Relaxed point defects in Mn2FeSi (F-43m)

Each is one defect in a periodic cell, named by the atoms that it adds and removes. Nearby atoms may have rearranged, and its site needn't be the most stable one. Unless it was free, the lattice is the bulk crystal's, which may come from another functional.

One Mn vacancy (Fe16Mn31Si16, net moment 31 μB), relaxed in r2SCAN:
63
Lattice="-5.6527 5.6527 -5.6527 5.6527 5.6527 -5.6527 5.6527 -5.6527 -5.6527" pbc="T T T"
Mn 4.243 4.244 -15.525
Fe 2.824 2.825 -14.126
Mn 5.648 2.825 -14.128
Mn 2.824 5.648 -14.128
Si 4.23 4.231 -12.751
Si 7.07 1.456 -12.724
Mn 7.052 4.231 -12.717
Si 1.455 7.071 -12.724
Mn 4.231 7.052 -12.717
Mn 0.032 0.033 -11.273
Fe 2.791 0.042 -11.264
Fe 0.042 2.792 -11.264
Mn 2.817 2.817 -11.337
Fe 5.629 2.833 -11.284
Fe 2.833 5.63 -11.284
Mn 5.613 5.614 -11.264
Si 7.07 -1.418 -9.85
Si 4.258 1.401 -9.905
Mn 7.08 1.408 -9.897
Si 9.834 1.412 -9.894
Si 1.401 4.259 -9.905
Si -1.418 7.071 -9.85
Mn 1.408 7.081 -9.897
Si 1.412 9.835 -9.894
Fe 1.507 1.508 -9.798
Mn 4.108 4.108 -9.761
Fe 2.824 -2.821 -8.481
Mn 5.648 -2.822 -8.481
Fe 0.042 0.042 -8.514
Mn 2.817 -0.032 -8.489
Fe 5.629 0.022 -8.473
Fe -2.821 2.825 -8.481
Mn -0.032 2.817 -8.489
Mn 5.692 2.828 -8.478
Mn -2.823 5.648 -8.481
Fe 0.021 5.63 -8.473
Fe 5.63 5.63 -8.487
Mn 2.828 5.692 -8.478
Mn 4.108 1.545 -7.198
Mn 1.544 4.108 -7.198
Mn 4.243 -4.219 -7.062
Si 4.23 -1.445 -7.075
Mn 7.052 -1.411 -7.074
Mn -4.219 4.244 -7.062
Si -1.446 4.231 -7.075
Si 4.255 4.255 -7.051
Mn -1.411 7.052 -7.074
Si 1.401 1.401 -7.047
Mn 2.824 -2.822 -5.658
Fe 2.833 0.022 -5.676
Mn 5.613 0.042 -5.692
Mn -2.823 2.825 -5.658
Fe 0.021 2.833 -5.676
Fe 5.63 2.818 -5.676
Mn 0.041 5.614 -5.692
Fe 2.818 5.63 -5.676
Mn 2.828 2.828 -5.613
Mn 4.231 -1.411 -4.254
Mn -1.411 4.231 -4.254
Si 1.455 -1.418 -4.235
Mn 1.408 1.408 -4.225
Si -1.418 1.456 -4.235
Si 1.412 1.412 -1.471

One Fe vacancy (Fe15Mn32Si16, net moment 30 μB), relaxed in r2SCAN:
63
Lattice="-5.6527 5.6527 -5.6527 5.6527 5.6527 -5.6527 5.6527 -5.6527 -5.6527" pbc="T T T"
Mn 4.244 4.244 -15.533
Si 4.234 4.234 -12.757
Si 7.071 1.452 -12.724
Mn 7.061 4.228 -12.714
Si 1.452 7.071 -12.724
Mn 4.228 7.061 -12.714
Mn 0.039 0.039 -11.267
Fe 2.818 0.021 -11.285
Fe 0.021 2.818 -11.285
Mn 2.826 2.826 -11.342
Fe 5.632 2.835 -11.285
Fe 2.835 5.632 -11.285
Mn 5.614 5.614 -11.267
Si 7.071 -1.418 -9.854
Si 4.254 1.398 -9.907
Mn 7.078 1.409 -9.897
Si 9.854 1.418 -9.887
Si 1.398 4.254 -9.907
Si -1.418 7.071 -9.854
Mn 1.409 7.078 -9.897
Si 1.418 9.854 -9.887
Mn 1.545 1.545 -9.761
Mn 4.108 4.108 -9.761
Fe 0.021 0.021 -8.487
Mn 2.826 -0.036 -8.479
Fe 5.632 0.021 -8.471
Mn 8.479 0 -8.479
Mn -0.036 2.826 -8.479
Mn 5.689 2.826 -8.479
Fe 0.021 5.632 -8.471
Fe 5.632 5.632 -8.487
Mn 2.826 5.689 -8.479
Mn 0 8.479 -8.479
Mn 4.108 1.545 -7.197
Mn 1.545 4.108 -7.197
Mn 4.244 -4.228 -7.061
Si 4.234 -1.452 -7.071
Mn 7.061 -1.409 -7.078
Si 1.398 1.398 -7.051
Mn -4.228 4.244 -7.061
Si -1.452 4.234 -7.071
Si 4.254 4.254 -7.051
Mn -1.409 7.061 -7.078
Mn 2.826 -2.826 -5.653
Fe 2.835 0.021 -5.674
Mn 5.614 0.039 -5.691
Mn -2.826 2.826 -5.653
Fe 0.021 2.835 -5.674
Fe 5.632 2.818 -5.674
Mn 0.039 5.614 -5.691
Fe 2.818 5.632 -5.674
Mn 2.826 2.826 -5.616
Si 1.452 -1.418 -4.234
Mn 4.228 -1.409 -4.244
Mn 1.409 1.409 -4.228
Si -1.418 1.452 -4.234
Mn -1.409 4.228 -4.244
Fe 2.826 -2.826 -2.826
Mn 2.826 0 -2.826
Fe -2.826 2.826 -2.826
Mn 0 2.826 -2.826
Fe 2.826 2.826 -2.826
Si 1.418 1.418 -1.452

One Si vacancy (Fe16Mn32Si15, net moment 28 μB), relaxed in r2SCAN:
63
Lattice="-5.6527 5.6527 -5.6527 5.6527 5.6527 -5.6527 5.6527 -5.6527 -5.6527" pbc="T T T"
Mn 5.647 5.647 -16.95
Fe 2.832 2.832 -14.083
Fe 5.632 5.632 -14.144
Si 1.423 1.423 -12.706
Si 7.047 1.432 -12.713
Si 4.243 4.243 -12.705
Mn 7.053 4.23 -12.73
Si 1.432 7.047 -12.713
Mn 4.23 7.052 -12.73
Fe 8.466 0.068 -11.292
Mn 2.83 2.83 -11.299
Fe 5.648 2.828 -11.303
Mn 8.483 2.82 -11.309
Fe 2.829 5.648 -11.303
Fe 0.069 8.466 -11.292
Mn 2.82 8.483 -11.309
Si 1.432 -1.419 -9.873
Mn 4.23 -1.401 -9.879
Si -1.418 1.432 -9.873
Mn 1.39 1.39 -9.903
Si 4.234 1.394 -9.911
Mn 7.043 1.424 -9.869
Mn -1.401 4.23 -9.879
Si 1.394 4.234 -9.911
Si 7.076 4.227 -9.902
Mn 4.258 4.258 -9.867
Mn 1.424 7.043 -9.869
Si 4.228 7.076 -9.902
Fe 2.829 -2.828 -8.475
Mn 2.812 0.016 -8.454
Fe 5.632 0.012 -8.458
Mn 8.464 -0.025 -8.495
Fe -2.828 2.828 -8.475
Mn 0.016 2.812 -8.454
Fe 2.813 2.813 -8.547
Mn 5.647 2.818 -8.473
Fe 0.012 5.632 -8.458
Mn 2.818 5.647 -8.473
Mn -0.025 8.464 -8.495
Si 4.243 -1.427 -7.069
Mn 7.053 -1.401 -7.056
Si -1.427 4.243 -7.069
Mn 7.041 4.258 -7.085
Mn 4.258 7.041 -7.085
Mn -1.401 7.052 -7.056
Si 1.517 1.517 -6.979
Mn 4.17 1.487 -6.996
Mn 1.487 4.17 -6.996
Mn 4.113 4.113 -6.939
Fe 5.648 -2.828 -5.655
Mn 0.025 0.025 -5.668
Fe 2.832 -0.049 -5.658
Fe -0.049 2.832 -5.658
Fe -2.828 5.648 -5.655
Mn 5.628 0.016 -5.638
Mn 0.016 5.628 -5.638
Mn 1.523 1.523 -4.349
Si 4.153 1.517 -4.343
Si 1.517 4.152 -4.343
Mn 4.17 4.17 -4.313
Mn 2.842 0.025 -2.852
Fe 0.069 0.069 -2.895
Mn 0.025 2.842 -2.852
